Relaxed structures from a DFT study of interstitial F at the metastable form of the coincidence interface of C54 TiSi2(001) with N-terminated wurtzite AlN(000-1)

They can include metastable forms and reference structures, such as a clean host or a free molecule. Learned potentials proposed many of the starting structures, and made any amorphous part.

A periodic cell (Al36FN36Si54Ti27), relaxed in r2SCAN with the first 30 atoms held:
154
Lattice="9.5153 0 0 4.7153 8.2648 0 0.8578 1.5843 25.1035" pbc="T T T"
N 3.264 2.288 20.747
N 4.846 5.055 20.742
N 11.171 5.067 20.727
N 8.016 5.071 20.821
N 9.573 7.799 20.839
N 6.41 7.801 20.876
N 6.425 2.31 20.958
N 9.617 2.317 20.951
N 12.746 7.788 20.97
Al 4.761 3.267 21.393
Al 11.278 3.281 21.377
Al 6.401 5.943 21.395
Al 12.765 5.861 21.38
Al 9.617 5.959 21.353
Al 7.999 8.756 21.404
Al 8.016 3.275 21.486
Al 11.121 8.715 21.503
Al 14.354 8.726 21.539
Si 3.304 4.128 23.579
Ti 5.778 2.685 23.942
Si 5.774 5.519 23.864
Si 10.285 5.495 23.869
Si 7.996 9.505 23.86
Ti 10.445 2.698 23.997
Si 8.1 3.957 23.974
Ti 8.064 6.863 24.004
Ti 12.829 6.898 23.989
Si 5.597 8.288 24.005
Si 10.604 8.311 23.977
Si 12.884 9.576 24.112
Si 3.634 1.813 0.909
Ti 10.834 3.202 0.854
Si 1.387 0.474 0.962
Si 6.088 0.465 1.008
Si 8.434 1.812 1.016
Ti 6.066 3.212 0.965
Si 3.726 4.599 0.957
Si 8.487 4.601 0.972
Si 6.004 5.949 0.997
Si 10.782 5.942 1.006
Ti 8.415 7.335 0.955
Ti 13.19 7.336 1.105
Si 3.767 0.492 3.081
Si 1.303 1.834 3.081
Si 6.067 1.823 3.122
Ti 3.726 3.195 3.095
Ti 8.47 3.222 3.129
Si 6.126 4.602 3.122
Si 10.89 4.56 3.079
Si 8.418 5.957 3.108
Ti 10.839 7.332 3.127
Ti 6.068 7.353 3.116
Si 8.515 0.493 3.159
Si 3.679 5.904 3.151
Ti 2.551 1.153 5.234
Si 9.712 2.536 5.245
Si 4.948 2.551 5.241
Si 2.514 3.879 5.224
Ti 9.667 5.275 5.21
Si 7.312 6.695 5.247
Si 12.073 6.673 5.234
Si 9.607 8.022 5.227
Ti 7.302 1.161 5.258
Si 7.266 3.905 5.252
Ti 4.915 5.287 5.269
Si 4.868 8.031 5.258
Ti 12.096 5.284 7.34
Si 9.707 6.666 7.334
Ti 4.967 1.124 7.365
Ti 9.775 1.153 7.406
Si 2.62 2.551 7.36
Si 7.331 2.554 7.378
Si 4.936 3.889 7.393
Si 9.68 3.935 7.359
Ti 7.281 5.316 7.39
Si 4.952 6.737 7.4
Si 7.266 8.017 7.386
Si 12.08 7.996 7.374
Si 3.799 1.898 9.445
Si 8.511 1.877 9.406
Si 10.902 5.971 9.41
Si 10.918 8.625 9.415
Ti 10.88 3.244 9.47
Si 3.844 4.68 9.477
Si 8.532 4.654 9.463
Ti 6.171 3.205 9.59
Si 6.073 6.117 9.567
Ti 8.504 7.309 9.553
Ti 13.209 7.415 9.683
Si 6.133 8.595 9.76
Ti 4.165 3.253 11.497
Ti 9.669 5.601 11.526
F 9.24 7.548 11.499
Si 6.941 0.999 11.561
Si 2.873 1.094 11.629
Ti 8.352 3.197 11.574
Si 6.88 5.263 11.601
Si 9.354 0.785 11.654
Si 12.377 5.577 11.728
Si 11.168 3.49 11.981
N 6.395 5.88 13.343
N 11.147 8.772 13.314
N 7.854 8.747 13.384
N 14.297 8.677 13.447
N 4.77 3.206 13.521
N 12.723 5.971 13.527
N 8.018 3.171 13.629
N 9.569 5.973 13.617
N 11.124 3.21 13.755
Al 6.355 7.722 13.949
Al 9.525 7.825 13.868
Al 6.387 2.327 14.012
Al 4.802 5.025 14.011
Al 8.017 5.01 14.034
Al 12.69 7.8 13.997
Al 9.547 2.239 14.134
Al 3.229 2.289 14.106
Al 11.116 5.094 14.141
N 9.553 7.85 15.844
N 6.4 2.28 15.925
N 7.966 5.041 15.949
N 4.815 5.055 15.922
N 6.366 7.777 15.87
N 12.708 7.82 15.901
N 9.572 2.247 16.008
N 3.237 2.27 15.983
N 11.161 5.059 16.017
Al 9.548 6.006 16.433
Al 4.833 3.205 16.473
Al 7.982 3.197 16.496
Al 11.153 3.199 16.496
Al 6.399 5.963 16.483
Al 12.749 5.991 16.484
Al 7.96 8.696 16.467
Al 11.125 8.733 16.494
Al 14.303 8.693 16.523
N 9.564 5.997 18.343
N 4.851 3.21 18.37
N 8.001 3.206 18.422
N 11.163 3.206 18.386
N 6.412 5.983 18.372
N 12.762 6 18.373
N 7.969 8.701 18.366
N 11.156 8.729 18.419
N 14.316 8.712 18.436
Al 11.159 5.064 18.849
Al 3.251 2.286 18.878
Al 4.831 5.055 18.884
Al 7.999 5.061 18.915
Al 9.56 7.805 18.939
Al 6.42 2.301 18.993
Al 9.597 2.295 18.991
Al 6.396 7.798 18.973
Al 12.737 7.8 19.014

A periodic cell (Al36FN36Si54Ti27), relaxed in r2SCAN with the first 30 atoms held:
154
Lattice="9.5153 0 0 4.7153 8.2648 0 0.8578 1.5843 25.1035" pbc="T T T"
N 3.264 2.288 20.747
N 4.846 5.055 20.742
N 11.171 5.067 20.727
N 8.016 5.071 20.821
N 9.573 7.799 20.839
N 6.41 7.801 20.876
N 6.425 2.31 20.958
N 9.617 2.317 20.951
N 12.746 7.788 20.97
Al 4.761 3.267 21.393
Al 11.278 3.281 21.377
Al 6.401 5.943 21.395
Al 12.765 5.861 21.38
Al 9.617 5.959 21.353
Al 7.999 8.756 21.404
Al 8.016 3.275 21.486
Al 11.121 8.715 21.503
Al 14.354 8.726 21.539
Si 3.304 4.128 23.579
Ti 5.778 2.685 23.942
Si 5.774 5.519 23.864
Si 10.285 5.495 23.869
Si 7.996 9.505 23.86
Ti 10.445 2.698 23.997
Si 8.1 3.957 23.974
Ti 8.064 6.863 24.004
Ti 12.829 6.898 23.989
Si 5.597 8.288 24.005
Si 10.604 8.311 23.977
Si 12.884 9.576 24.112
Si 3.616 1.798 0.903
Ti 10.816 3.186 0.852
Si 6.07 0.446 1.007
Si 1.37 0.458 0.962
Si 8.419 1.793 1.01
Ti 6.049 3.194 0.962
Si 3.708 4.584 0.957
Si 8.471 4.585 0.971
Si 5.988 5.932 0.991
Si 10.766 5.925 1.003
Ti 8.398 7.317 0.952
Ti 13.173 7.317 1.102
Si 3.729 0.471 3.08
Si 1.265 1.816 3.075
Si 6.031 1.804 3.114
Ti 3.685 3.175 3.089
Ti 8.432 3.201 3.118
Si 10.849 4.545 3.077
Si 6.083 4.58 3.113
Si 3.632 5.888 3.148
Si 8.382 5.936 3.105
Ti 6.029 7.332 3.11
Ti 10.8 7.314 3.126
Si 8.475 0.471 3.153
Ti 2.496 1.123 5.225
Ti 7.252 1.124 5.244
Si 4.894 2.509 5.231
Si 9.662 2.507 5.234
Si 2.461 3.85 5.214
Si 7.217 3.875 5.231
Ti 9.62 5.246 5.214
Si 7.262 6.665 5.24
Si 12.022 6.656 5.246
Si 9.554 7.993 5.225
Ti 4.863 5.258 5.252
Si 4.812 8 5.252
Si 7.289 2.513 7.328
Si 4.842 3.858 7.34
Ti 12.023 5.252 7.331
Si 9.625 6.641 7.342
Ti 4.917 1.091 7.377
Ti 9.688 1.12 7.394
Si 2.535 2.517 7.36
Si 9.618 3.897 7.368
Ti 7.202 5.279 7.375
Si 4.882 6.698 7.394
Si 7.192 7.986 7.383
Si 11.982 7.986 7.41
Si 8.393 1.832 9.387
Si 3.709 1.854 9.416
Ti 6.092 3.2 9.433
Si 10.824 5.933 9.398
Ti 10.788 3.162 9.519
Si 3.764 4.633 9.451
Si 8.469 4.641 9.456
Si 5.97 6.043 9.581
Ti 8.364 7.32 9.578
Si 10.736 8.524 9.577
Ti 13.132 7.362 9.676
Si 6.039 8.567 9.697
Ti 4.121 3.198 11.445
Ti 8.225 3.195 11.516
F 6.129 3.514 11.468
Ti 9.653 5.65 11.535
Si 7.052 0.755 11.586
Si 9.414 0.862 11.623
Si 7.164 5.89 11.616
Si 7.997 8.978 11.613
Si 12.399 5.59 11.722
Si 11.137 3.542 11.962
N 6.448 5.978 13.34
N 11.206 8.736 13.357
N 14.362 8.726 13.43
N 12.774 5.979 13.515
N 7.978 8.71 13.456
N 4.764 3.199 13.563
N 8.01 3.201 13.605
N 9.617 6.009 13.599
N 11.136 3.217 13.729
Al 6.396 2.326 14.013
Al 4.849 5.029 13.982
Al 8.044 5.037 14.015
Al 6.406 7.781 13.99
Al 9.606 7.821 13.992
Al 12.771 7.803 14.011
Al 3.242 2.283 14.091
Al 9.548 2.278 14.116
Al 11.164 5.102 14.128
N 6.424 2.28 15.928
N 4.853 5.071 15.905
N 7.996 5.058 15.936
N 6.395 7.802 15.895
N 9.595 7.848 15.907
N 12.753 7.826 15.909
N 3.243 2.274 15.983
N 9.584 2.265 15.997
N 11.19 5.067 16.006
Al 4.848 3.213 16.451
Al 7.998 3.211 16.492
Al 11.17 3.206 16.493
Al 6.426 5.977 16.483
Al 9.578 5.999 16.457
Al 12.783 5.995 16.481
Al 7.987 8.712 16.489
Al 11.171 8.741 16.515
Al 14.331 8.716 16.533
N 4.862 3.216 18.359
N 8.012 3.214 18.419
N 11.173 3.211 18.384
N 6.427 5.988 18.372
N 9.579 5.994 18.355
N 12.778 6.002 18.371
N 7.985 8.707 18.379
N 11.178 8.734 18.431
N 14.331 8.723 18.442
Al 3.263 2.294 18.878
Al 4.845 5.056 18.883
Al 8.01 5.064 18.921
Al 11.175 5.066 18.854
Al 9.576 7.808 18.941
Al 6.429 2.308 18.992
Al 9.607 2.304 18.994
Al 6.409 7.804 18.976
Al 12.755 7.803 19.019

A periodic cell (Al36FN36Si54Ti27), relaxed in r2SCAN with the first 30 atoms held:
154
Lattice="9.5153 0 0 4.7153 8.2648 0 0.8578 1.5843 25.1035" pbc="T T T"
N 3.264 2.288 20.747
N 4.846 5.055 20.742
N 11.171 5.067 20.727
N 8.016 5.071 20.821
N 9.573 7.799 20.839
N 6.41 7.801 20.876
N 6.425 2.31 20.958
N 9.617 2.317 20.951
N 12.746 7.788 20.97
Al 4.761 3.267 21.393
Al 11.278 3.281 21.377
Al 6.401 5.943 21.395
Al 12.765 5.861 21.38
Al 9.617 5.959 21.353
Al 7.999 8.756 21.404
Al 8.016 3.275 21.486
Al 11.121 8.715 21.503
Al 14.354 8.726 21.539
Si 3.304 4.128 23.579
Ti 5.778 2.685 23.942
Si 5.774 5.519 23.864
Si 10.285 5.495 23.869
Si 7.996 9.505 23.86
Ti 10.445 2.698 23.997
Si 8.1 3.957 23.974
Ti 8.064 6.863 24.004
Ti 12.829 6.898 23.989
Si 5.597 8.288 24.005
Si 10.604 8.311 23.977
Si 12.884 9.576 24.112
Si 3.621 1.796 0.905
Ti 10.821 3.185 0.854
Si 6.077 0.447 1.005
Si 1.375 0.457 0.961
Si 8.424 1.793 1.01
Ti 6.053 3.193 0.961
Si 3.711 4.58 0.953
Si 8.471 4.583 0.971
Si 5.99 5.931 0.991
Si 10.77 5.924 1.001
Ti 8.402 7.317 0.952
Ti 13.177 7.317 1.097
Si 3.746 0.467 3.083
Si 8.485 0.464 3.146
Si 1.281 1.813 3.077
Si 6.039 1.801 3.113
Ti 3.7 3.174 3.091
Ti 8.445 3.198 3.122
Si 10.861 4.542 3.077
Si 6.106 4.578 3.108
Si 3.653 5.892 3.139
Si 8.397 5.935 3.106
Ti 6.046 7.329 3.108
Ti 10.811 7.311 3.119
Ti 2.52 1.124 5.225
Ti 7.273 1.139 5.236
Si 4.917 2.511 5.24
Si 9.68 2.506 5.238
Si 2.477 3.851 5.218
Ti 4.881 5.239 5.232
Ti 9.636 5.244 5.214
Si 12.034 6.636 5.219
Si 7.277 6.652 5.235
Si 4.841 8.01 5.231
Si 9.584 7.991 5.234
Si 7.229 3.865 5.252
Ti 12.052 5.252 7.342
Si 4.921 6.672 7.299
Si 11.989 7.981 7.309
Ti 4.92 1.091 7.387
Ti 9.675 1.116 7.387
Si 2.572 2.525 7.356
Si 7.297 2.52 7.379
Si 4.885 3.851 7.38
Si 9.626 3.87 7.367
Ti 7.259 5.275 7.382
Si 9.674 6.63 7.353
Si 7.241 7.991 7.37
Ti 13.238 7.357 9.433
Si 3.64 1.809 9.474
Si 8.421 1.775 9.491
Ti 10.831 3.147 9.494
Si 3.794 4.644 9.497
Si 8.539 4.6 9.466
Si 10.893 5.942 9.462
Si 5.984 6.072 9.49
Si 10.876 8.498 9.489
Ti 6.129 3.206 9.571
Ti 8.382 7.254 9.551
Si 6.078 8.617 9.641
Ti 4.182 3.209 11.503
F 13.062 7.124 11.464
Si 9.713 1.144 11.582
Si 6.016 1.179 11.639
Ti 8.27 3.221 11.55
Si 7.005 5.483 11.574
Ti 9.669 5.636 11.582
Si 8.415 8.815 11.644
Si 12.357 5.505 11.793
Si 11.065 3.427 11.994
N 6.407 5.943 13.344
N 14.375 8.752 13.345
N 7.986 8.723 13.444
N 11.146 8.809 13.357
N 4.771 3.232 13.572
N 8.005 3.192 13.632
N 9.588 6.007 13.617
N 12.708 5.953 13.573
N 11.138 3.193 13.78
Al 6.401 7.771 13.929
Al 12.745 7.839 13.903
Al 8.009 5.034 14.026
Al 4.815 5.051 14.013
Al 9.597 7.82 14.033
Al 3.248 2.285 14.119
Al 9.538 2.267 14.132
Al 6.395 2.365 14.06
Al 11.127 5.079 14.164
N 4.835 5.077 15.929
N 7.981 5.06 15.948
N 6.388 7.806 15.861
N 9.586 7.846 15.93
N 12.738 7.846 15.85
N 3.248 2.276 15.999
N 6.412 2.296 15.958
N 9.573 2.261 16.01
N 11.164 5.063 16.034
Al 4.84 3.225 16.48
Al 7.993 3.216 16.507
Al 11.161 3.201 16.501
Al 6.412 5.987 16.48
Al 9.56 5.997 16.475
Al 12.763 6.014 16.461
Al 7.972 8.71 16.493
Al 11.17 8.747 16.512
Al 14.317 8.709 16.516
N 4.856 3.22 18.376
N 8.009 3.217 18.429
N 11.169 3.209 18.39
N 6.42 5.995 18.371
N 9.569 5.996 18.367
N 12.768 6.013 18.361
N 7.976 8.707 18.381
N 11.175 8.736 18.43
N 14.324 8.719 18.432
Al 3.257 2.294 18.881
Al 4.835 5.066 18.88
Al 8.001 5.067 18.924
Al 11.17 5.068 18.85
Al 9.572 7.81 18.941
Al 6.426 2.31 18.995
Al 9.602 2.301 18.993
Al 6.402 7.805 18.977
Al 12.749 7.805 19.02

A periodic cell (Al36FN36Si54Ti27), relaxed in r2SCAN with the first 30 atoms held:
154
Lattice="9.5153 0 0 4.7153 8.2648 0 0.8578 1.5843 25.1035" pbc="T T T"
N 3.264 2.288 20.747
N 4.846 5.055 20.742
N 11.171 5.067 20.727
N 8.016 5.071 20.821
N 9.573 7.799 20.839
N 6.41 7.801 20.876
N 6.425 2.31 20.958
N 9.617 2.317 20.951
N 12.746 7.788 20.97
Al 4.761 3.267 21.393
Al 11.278 3.281 21.377
Al 6.401 5.943 21.395
Al 12.765 5.861 21.38
Al 9.617 5.959 21.353
Al 7.999 8.756 21.404
Al 8.016 3.275 21.486
Al 11.121 8.715 21.503
Al 14.354 8.726 21.539
Si 3.304 4.128 23.579
Ti 5.778 2.685 23.942
Si 5.774 5.519 23.864
Si 10.285 5.495 23.869
Si 7.996 9.505 23.86
Ti 10.445 2.698 23.997
Si 8.1 3.957 23.974
Ti 8.064 6.863 24.004
Ti 12.829 6.898 23.989
Si 5.597 8.288 24.005
Si 10.604 8.311 23.977
Si 12.884 9.576 24.112
Si 3.617 1.794 0.906
Ti 10.816 3.182 0.855
Si 6.072 0.443 1.007
Si 1.37 0.453 0.962
Si 8.418 1.788 1.011
Ti 6.048 3.189 0.962
Si 3.707 4.577 0.956
Si 8.467 4.58 0.971
Si 5.986 5.926 0.991
Si 10.766 5.921 1.002
Ti 8.398 7.315 0.952
Ti 13.172 7.313 1.099
Si 3.733 0.464 3.084
Si 8.473 0.463 3.148
Si 1.27 1.809 3.077
Si 6.029 1.796 3.116
Ti 3.689 3.17 3.096
Ti 8.433 3.196 3.12
Si 10.852 4.538 3.076
Si 6.093 4.573 3.113
Si 3.64 5.887 3.145
Si 8.384 5.933 3.103
Ti 6.034 7.325 3.11
Ti 10.8 7.307 3.123
Ti 2.503 1.12 5.226
Ti 7.26 1.131 5.243
Si 4.904 2.505 5.244
Si 9.664 2.506 5.233
Si 2.462 3.854 5.223
Ti 4.866 5.236 5.244
Ti 9.619 5.24 5.207
Si 7.263 6.647 5.236
Si 12.02 6.633 5.232
Si 4.824 8.001 5.234
Si 9.568 7.987 5.234
Si 7.217 3.859 5.251
Si 2.563 2.526 7.35
Si 9.643 6.621 7.339
Si 4.9 6.68 7.323
Si 11.978 7.987 7.333
Ti 4.893 1.082 7.391
Ti 9.671 1.117 7.376
Si 7.269 2.505 7.384
Si 4.873 3.836 7.383
Si 9.615 3.877 7.357
Ti 12.041 5.247 7.359
Ti 7.234 5.269 7.382
Si 7.204 7.979 7.372
Si 10.845 5.946 9.436
Si 3.585 1.766 9.482
Si 8.464 1.825 9.452
Ti 10.842 3.198 9.471
Si 3.819 4.639 9.521
Si 8.519 4.587 9.464
Si 5.963 6.073 9.5
Ti 8.358 7.239 9.539
Ti 13.167 7.294 9.488
Si 10.817 8.478 9.492
Ti 6.119 3.215 9.578
Si 6.045 8.644 9.683
Ti 4.185 3.14 11.505
Ti 8.314 3.192 11.547
F 13.229 7.75 11.517
Si 6.058 1.182 11.642
Si 7.017 5.476 11.566
Ti 9.632 5.661 11.563
Si 8.454 8.771 11.641
Si 9.555 0.97 11.652
Si 12.289 5.39 11.705
Si 11.045 3.397 11.985
N 6.418 5.943 13.338
N 8.002 8.719 13.439
N 11.157 8.812 13.366
N 14.4 8.76 13.438
N 12.727 5.962 13.451
N 4.777 3.23 13.557
N 8.02 3.195 13.633
N 9.6 6.011 13.613
N 11.147 3.194 13.775
Al 6.422 7.768 13.948
Al 12.753 7.829 13.895
Al 8.023 5.035 14.021
Al 4.822 5.057 13.982
Al 9.612 7.822 14.036
Al 3.254 2.281 14.115
Al 6.408 2.369 14.058
Al 11.146 5.084 14.13
Al 9.55 2.274 14.15
N 12.742 7.833 15.845
N 4.835 5.081 15.906
N 7.99 5.06 15.945
N 6.405 7.802 15.873
N 9.594 7.847 15.931
N 3.256 2.274 15.994
N 6.419 2.298 15.956
N 9.582 2.268 16.024
N 11.184 5.069 16.007
Al 4.846 3.228 16.472
Al 7.999 3.219 16.508
Al 11.172 3.207 16.496
Al 6.419 5.984 16.476
Al 9.573 5.996 16.465
Al 12.771 6.013 16.467
Al 7.983 8.709 16.498
Al 11.178 8.746 16.509
Al 14.325 8.706 16.508
N 4.86 3.223 18.371
N 8.012 3.218 18.43
N 11.176 3.214 18.386
N 6.423 5.991 18.369
N 9.577 5.994 18.36
N 12.773 6.012 18.363
N 7.982 8.708 18.384
N 11.18 8.736 18.428
N 14.327 8.718 18.428
Al 3.262 2.295 18.881
Al 4.84 5.065 18.882
Al 8.006 5.067 18.923
Al 11.175 5.068 18.854
Al 9.577 7.809 18.94
Al 6.429 2.311 18.994
Al 9.607 2.301 18.988
Al 6.405 7.804 18.975
Al 12.754 7.806 19.019

A periodic cell (Al36FN36Si54Ti27), relaxed in r2SCAN with the first 30 atoms held:
154
Lattice="9.5153 0 0 4.7153 8.2648 0 0.8578 1.5843 25.1035" pbc="T T T"
N 3.264 2.288 20.747
N 4.846 5.055 20.742
N 11.171 5.067 20.727
N 8.016 5.071 20.821
N 9.573 7.799 20.839
N 6.41 7.801 20.876
N 6.425 2.31 20.958
N 9.617 2.317 20.951
N 12.746 7.788 20.97
Al 4.761 3.267 21.393
Al 11.278 3.281 21.377
Al 6.401 5.943 21.395
Al 12.765 5.861 21.38
Al 9.617 5.959 21.353
Al 7.999 8.756 21.404
Al 8.016 3.275 21.486
Al 11.121 8.715 21.503
Al 14.354 8.726 21.539
Si 3.304 4.128 23.579
Ti 5.778 2.685 23.942
Si 5.774 5.519 23.864
Si 10.285 5.495 23.869
Si 7.996 9.505 23.86
Ti 10.445 2.698 23.997
Si 8.1 3.957 23.974
Ti 8.064 6.863 24.004
Ti 12.829 6.898 23.989
Si 5.597 8.288 24.005
Si 10.604 8.311 23.977
Si 12.884 9.576 24.112
Ti 10.809 3.178 0.848
Si 3.611 1.789 0.9
Ti 8.391 7.308 0.945
Si 1.366 0.447 0.956
Si 6.065 0.435 1.007
Si 8.416 1.78 1.006
Ti 6.044 3.182 0.962
Si 3.7 4.572 0.957
Si 8.462 4.575 0.964
Si 5.981 5.919 0.987
Si 10.758 5.916 1
Ti 13.167 7.306 1.097
Si 3.725 0.457 3.071
Si 8.455 0.458 3.144
Si 1.252 1.803 3.058
Si 6.019 1.787 3.117
Ti 3.677 3.162 3.089
Ti 8.418 3.19 3.104
Si 10.84 4.531 3.07
Si 6.077 4.566 3.111
Si 3.62 5.88 3.145
Si 8.378 5.923 3.089
Ti 6.02 7.317 3.099
Ti 10.787 7.3 3.124
Ti 2.486 1.108 5.194
Si 4.887 2.489 5.246
Si 9.651 2.51 5.199
Si 2.448 3.836 5.212
Si 7.2 3.837 5.238
Ti 4.847 5.219 5.24
Ti 9.604 5.235 5.201
Si 7.246 6.621 5.204
Si 12.002 6.629 5.239
Si 4.809 7.978 5.213
Si 9.544 7.979 5.231
Ti 7.244 1.114 5.251
Ti 9.63 1.108 7.298
Si 2.544 2.485 7.334
Si 9.598 3.865 7.341
Ti 12.027 5.228 7.338
Si 9.62 6.615 7.338
Si 4.859 6.665 7.331
Si 7.201 7.955 7.316
Ti 4.886 1.069 7.406
Si 7.243 2.506 7.384
Si 4.856 3.826 7.383
Ti 7.216 5.251 7.351
Si 11.948 7.975 7.381
Si 8.5 1.811 9.42
Ti 10.838 3.196 9.448
Si 10.834 5.92 9.402
Si 6.122 8.688 9.352
Si 3.627 1.77 9.503
Si 3.806 4.637 9.503
Si 8.492 4.585 9.451
Si 5.975 6.008 9.463
Ti 8.33 7.246 9.537
Ti 6.088 3.168 9.587
Ti 13.176 7.298 9.558
Si 10.742 8.446 9.576
Si 6.816 1.161 11.53
Ti 4.075 3.163 11.513
Ti 9.654 5.649 11.546
F 4.459 7.608 11.463
Ti 8.397 3.149 11.557
Si 7.04 5.502 11.569
Si 12.312 5.434 11.708
Si 7.595 8.935 11.668
Si 9.876 0.949 11.843
Si 11.048 3.417 11.993
N 11.195 8.797 13.299
N 6.433 5.939 13.354
N 4.78 3.208 13.497
N 12.749 5.991 13.459
N 7.981 8.72 13.498
N 8.04 3.208 13.641
N 9.606 6.029 13.582
N 14.39 8.764 13.6
N 11.16 3.226 13.787
Al 6.416 2.357 14.011
Al 4.833 5.046 13.967
Al 8.036 5.046 14.026
Al 6.423 7.75 14.039
Al 12.758 7.836 13.973
Al 9.609 7.851 13.972
Al 3.255 2.282 14.127
Al 11.156 5.115 14.125
Al 9.562 2.304 14.201
N 6.424 2.297 15.928
N 4.841 5.072 15.898
N 8 5.067 15.948
N 6.411 7.79 15.936
N 12.74 7.833 15.892
N 9.606 7.856 15.9
N 3.263 2.285 16.004
N 11.188 5.083 16.005
N 9.59 2.286 16.061
Al 4.856 3.225 16.474
Al 7.998 3.225 16.511
Al 11.182 3.224 16.507
Al 6.424 5.972 16.494
Al 9.581 6.013 16.462
Al 12.778 6.009 16.479
Al 7.999 8.712 16.497
Al 14.33 8.714 16.526
Al 11.172 8.751 16.513
N 4.867 3.222 18.372
N 8.01 3.22 18.433
N 11.183 3.221 18.395
N 6.425 5.985 18.38
N 9.581 6 18.36
N 12.779 6.009 18.37
N 7.991 8.711 18.386
N 11.18 8.741 18.431
N 14.33 8.723 18.442
Al 3.267 2.297 18.881
Al 4.843 5.062 18.887
Al 8.011 5.068 18.925
Al 11.178 5.073 18.857
Al 9.58 7.813 18.944
Al 6.433 2.312 19
Al 9.61 2.306 18.987
Al 6.41 7.805 18.972
Al 12.757 7.809 19.019

A periodic cell (Al36FN36Si54Ti27), relaxed in r2SCAN with the first 30 atoms held:
154
Lattice="9.5153 0 0 4.7153 8.2648 0 0.8578 1.5843 25.1035" pbc="T T T"
N 3.264 2.288 20.747
N 4.846 5.055 20.742
N 11.171 5.067 20.727
N 8.016 5.071 20.821
N 9.573 7.799 20.839
N 6.41 7.801 20.876
N 6.425 2.31 20.958
N 9.617 2.317 20.951
N 12.746 7.788 20.97
Al 4.761 3.267 21.393
Al 11.278 3.281 21.377
Al 6.401 5.943 21.395
Al 12.765 5.861 21.38
Al 9.617 5.959 21.353
Al 7.999 8.756 21.404
Al 8.016 3.275 21.486
Al 11.121 8.715 21.503
Al 14.354 8.726 21.539
Si 3.304 4.128 23.579
Ti 5.778 2.685 23.942
Si 5.774 5.519 23.864
Si 10.285 5.495 23.869
Si 7.996 9.505 23.86
Ti 10.445 2.698 23.997
Si 8.1 3.957 23.974
Ti 8.064 6.863 24.004
Ti 12.829 6.898 23.989
Si 5.597 8.288 24.005
Si 10.604 8.311 23.977
Si 12.884 9.576 24.112
Ti 10.802 3.173 0.849
Si 3.602 1.784 0.901
Ti 8.383 7.301 0.949
Si 1.356 0.442 0.96
Si 6.058 0.429 1.01
Si 8.407 1.776 1.009
Ti 6.034 3.177 0.965
Si 3.693 4.568 0.961
Si 8.456 4.57 0.97
Si 5.97 5.912 0.99
Si 10.751 5.91 1.002
Ti 13.159 7.3 1.101
Si 3.698 0.451 3.078
Si 1.23 1.799 3.06
Si 5.994 1.783 3.119
Ti 3.653 3.155 3.095
Ti 8.392 3.186 3.113
Si 10.817 4.527 3.074
Si 6.049 4.564 3.12
Si 3.6 5.869 3.15
Si 8.349 5.917 3.098
Ti 5.997 7.313 3.104
Ti 10.764 7.295 3.128
Si 8.435 0.453 3.152
Ti 2.453 1.105 5.206
Si 4.858 2.479 5.25
Si 9.623 2.491 5.209
Si 2.412 3.819 5.217
Si 7.17 3.843 5.242
Ti 9.577 5.221 5.208
Si 7.214 6.629 5.228
Si 11.973 6.619 5.242
Si 4.776 7.967 5.228
Si 9.511 7.973 5.231
Ti 7.212 1.103 5.254
Ti 4.814 5.215 5.264
Ti 9.585 1.106 7.324
Ti 11.986 5.214 7.331
Si 9.589 6.598 7.323
Si 7.127 7.969 7.335
Ti 4.821 1.059 7.411
Si 2.491 2.484 7.378
Si 7.186 2.505 7.366
Si 4.799 3.804 7.388
Si 9.562 3.842 7.354
Ti 7.159 5.254 7.373
Si 4.802 6.67 7.38
Si 11.931 7.957 7.402
Si 8.353 1.822 9.368
Si 8.454 4.592 9.448
Si 10.779 5.875 9.383
Si 5.938 8.61 9.44
Si 3.51 1.733 9.537
Ti 10.722 3.093 9.55
Si 3.739 4.601 9.483
Si 5.93 6.057 9.526
Ti 8.331 7.23 9.483
Si 10.713 8.48 9.517
Ti 6.055 3.17 9.581
Ti 13.066 7.353 9.697
Ti 4.183 3.197 11.504
Ti 8.287 3.212 11.546
Ti 9.631 5.712 11.532
Si 9.251 0.777 11.574
Si 6.853 0.998 11.584
Si 6.974 5.402 11.569
Si 12.431 5.651 11.732
Si 8.296 8.789 11.722
Si 11.205 3.599 11.944
F 6.661 8.214 11.856
N 6.458 5.923 13.339
N 11.21 8.778 13.375
N 14.31 8.751 13.409
N 4.83 3.247 13.507
N 12.78 5.997 13.526
N 8.058 3.21 13.611
N 9.634 6.019 13.6
N 8.147 8.761 13.57
N 11.183 3.214 13.71
Al 6.447 7.807 13.838
Al 6.436 2.353 14.021
Al 8.06 5.049 14.027
Al 4.872 5.064 14.002
Al 12.768 7.833 14.012
Al 3.31 2.314 14.116
Al 9.588 2.272 14.117
Al 11.178 5.1 14.135
Al 9.682 7.823 14.067
N 6.418 7.815 15.825
N 6.445 2.298 15.935
N 4.864 5.078 15.917
N 8.018 5.066 15.945
N 12.765 7.836 15.913
N 3.283 2.301 15.993
N 9.614 2.275 15.995
N 11.206 5.07 16.011
N 9.639 7.839 15.961
Al 4.878 3.231 16.482
Al 8.024 3.221 16.496
Al 11.195 3.213 16.5
Al 6.444 6.004 16.461
Al 9.599 5.997 16.481
Al 12.795 6.006 16.485
Al 8.004 8.714 16.462
Al 14.362 8.714 16.509
Al 11.199 8.755 16.537
N 4.879 3.223 18.376
N 8.027 3.218 18.422
N 11.187 3.215 18.388
N 6.438 5.999 18.361
N 9.591 5.992 18.37
N 12.786 6.008 18.375
N 7.993 8.712 18.365
N 11.194 8.745 18.446
N 14.346 8.725 18.429
Al 3.275 2.294 18.877
Al 4.857 5.068 18.882
Al 8.017 5.069 18.92
Al 11.186 5.068 18.86
Al 9.585 7.813 18.936
Al 6.445 2.314 19.001
Al 9.619 2.304 18.991
Al 6.421 7.81 18.972
Al 12.769 7.809 19.018
